Relaxed point defects in ZrMnSi (Pnma)

Each is one defect in a periodic cell, named by the atoms that it adds and removes. Nearby atoms may have rearranged, and its site needn't be the most stable one. Unless it was free, the lattice is the bulk crystal's, which may come from another functional.

One Zr vacancy (Mn16Si16Zr15, net moment 0.8 μB), relaxed in r2SCAN:
47
Lattice="-6.5555 0 7.7017 -6.5555 0 -7.7017 6.5555 -7.7172 0" pbc="T T T"
Si -1.717 -4.883 -6.719
Zr -3.12 -2.903 -5.22
Si -5.068 -0.958 -4.85
Mn -0.933 -4.813 -4.325
Mn -7.489 -0.975 -4.325
Mn 0.938 -6.753 -3.414
Mn -5.597 -2.895 -3.378
Si -1.51 -6.753 -2.882
Si -8.051 -2.908 -2.873
Si -1.495 -2.88 -2.873
Zr -3.423 -4.816 -2.48
Zr -9.979 -0.971 -2.48
Zr -3.439 -0.959 -2.493
Zr -6.713 -4.821 -1.36
Zr -0.156 -4.828 -1.368
Zr -6.712 -0.96 -1.368
Si -4.783 -6.753 -0.965
Si 1.768 -6.753 -0.979
Si -4.785 -2.892 -0.97
Mn -2.339 -6.753 -0.471
Mn 4.21 -6.753 -0.465
Mn -8.874 -2.923 -0.457
Mn -2.319 -2.864 -0.457
Mn -4.237 -4.819 0.47
Mn 2.348 -4.824 0.463
Mn -10.792 -0.969 0.47
Mn -4.208 -0.964 0.463
Si -1.776 -4.824 0.965
Si -8.331 -0.963 0.965
Si -1.717 -0.905 0.983
Zr 0.149 -6.753 1.36
Zr -6.405 -2.868 1.369
Zr 0.15 -2.92 1.369
Zr -3.137 -6.753 2.479
Zr 3.445 -6.753 2.483
Zr -3.12 -2.885 2.481
Si -5.068 -4.83 2.852
Si 1.511 -4.831 2.881
Si -5.044 -0.957 2.881
Mn -0.955 -4.839 3.38
Mn -7.511 -0.949 3.38
Mn 0.949 -6.753 4.332
Mn -5.597 -2.892 4.324
Si -1.513 -6.753 4.843
Zr -3.439 -4.829 5.208
Zr -6.713 -0.967 6.341
Si -4.785 -2.895 6.732

One Mn vacancy (Mn15Si16Zr16, net moment 4 μB), relaxed in r2SCAN:
47
Lattice="-6.5555 0 7.7017 -6.5555 0 -7.7017 6.5555 -7.7172 0" pbc="T T T"
Si -1.786 -4.813 -6.744
Zr 0.138 -6.753 -6.314
Zr -3.147 -2.874 -5.228
Si -5.073 -0.908 -4.772
Mn -0.978 -4.8 -4.345
Mn -7.533 -0.988 -4.345
Mn -5.613 -2.88 -3.393
Si -1.487 -6.753 -2.922
Si -8.066 -2.893 -2.881
Si -1.511 -2.895 -2.881
Zr -3.438 -4.827 -2.495
Zr -9.993 -0.961 -2.495
Zr -3.417 -0.975 -2.49
Zr -6.714 -4.822 -1.372
Zr -0.148 -4.849 -1.403
Zr -6.704 -0.939 -1.403
Si -4.788 -6.753 -0.961
Si 1.793 -6.753 -0.957
Si -4.788 -2.887 -0.991
Mn -2.318 -6.753 -0.504
Mn 4.238 -6.753 -0.473
Mn -8.886 -2.888 -0.484
Mn -2.331 -2.9 -0.484
Mn -4.245 -4.809 0.462
Mn 2.319 -4.815 0.473
Mn -10.801 -0.979 0.462
Mn -4.236 -0.972 0.473
Si -1.776 -4.825 0.946
Si -8.331 -0.963 0.946
Si -1.786 -0.975 0.958
Zr 0.152 -6.753 1.358
Zr -6.403 -2.891 1.353
Zr 0.153 -2.897 1.353
Zr -3.12 -6.753 2.466
Zr 3.421 -6.753 2.476
Zr -3.147 -2.914 2.474
Si -5.073 -4.88 2.93
Si 1.5 -4.82 2.877
Si -5.056 -0.968 2.877
Mn -0.954 -4.815 3.368
Mn -7.51 -0.973 3.368
Mn 0.938 -6.753 4.317
Mn -5.613 -2.908 4.309
Si -1.522 -6.753 4.805
Zr -3.417 -4.812 5.211
Zr -6.714 -0.965 6.329
Si -4.788 -2.901 6.711

One Si vacancy (Mn16Si15Zr16, net moment 1.3 μB), relaxed in r2SCAN:
47
Lattice="-6.5555 0 7.7017 -6.5555 0 -7.7017 6.5555 -7.7172 0" pbc="T T T"
Si -1.761 -4.829 -6.732
Zr 0.17 -6.753 -6.348
Zr -3.126 -2.909 -5.216
Si -5.053 -0.982 -4.837
Mn -0.953 -4.824 -4.323
Mn -7.509 -0.964 -4.323
Mn 0.975 -6.753 -3.407
Mn -5.598 -2.894 -3.375
Si -1.481 -6.753 -2.855
Si -8.049 -2.893 -2.87
Si -1.493 -2.895 -2.87
Zr -3.421 -4.817 -2.473
Zr -9.976 -0.97 -2.473
Zr -3.419 -0.989 -2.51
Zr -6.687 -4.812 -1.358
Zr -0.151 -4.842 -1.361
Zr -6.707 -0.946 -1.361
Si -4.77 -2.835 -0.954
Si -4.765 -6.753 -0.95
Mn -2.317 -6.753 -0.459
Mn 4.23 -6.753 -0.465
Mn -8.872 -2.898 -0.466
Mn -2.316 -2.89 -0.466
Mn 2.299 -5.04 0.404
Mn -4.257 -0.748 0.404
Mn -4.228 -4.792 0.467
Mn -10.783 -0.996 0.467
Si -1.788 -4.819 0.974
Si -8.343 -0.969 0.974
Si -1.761 -0.959 0.97
Zr 0.11 -6.753 1.393
Zr -6.404 -2.88 1.361
Zr 0.151 -2.908 1.361
Zr -3.143 -6.753 2.496
Zr 3.449 -6.753 2.508
Zr -3.126 -2.879 2.485
Si -5.053 -4.806 2.865
Si 1.499 -4.84 2.889
Si -5.056 -0.947 2.889
Mn -0.958 -4.83 3.385
Mn -7.514 -0.958 3.385
Mn -5.598 -2.894 4.327
Mn 0.954 -6.753 4.352
Si -1.514 -6.753 4.845
Zr -3.419 -4.799 5.192
Zr -6.687 -0.976 6.344
Si -4.77 -2.953 6.748
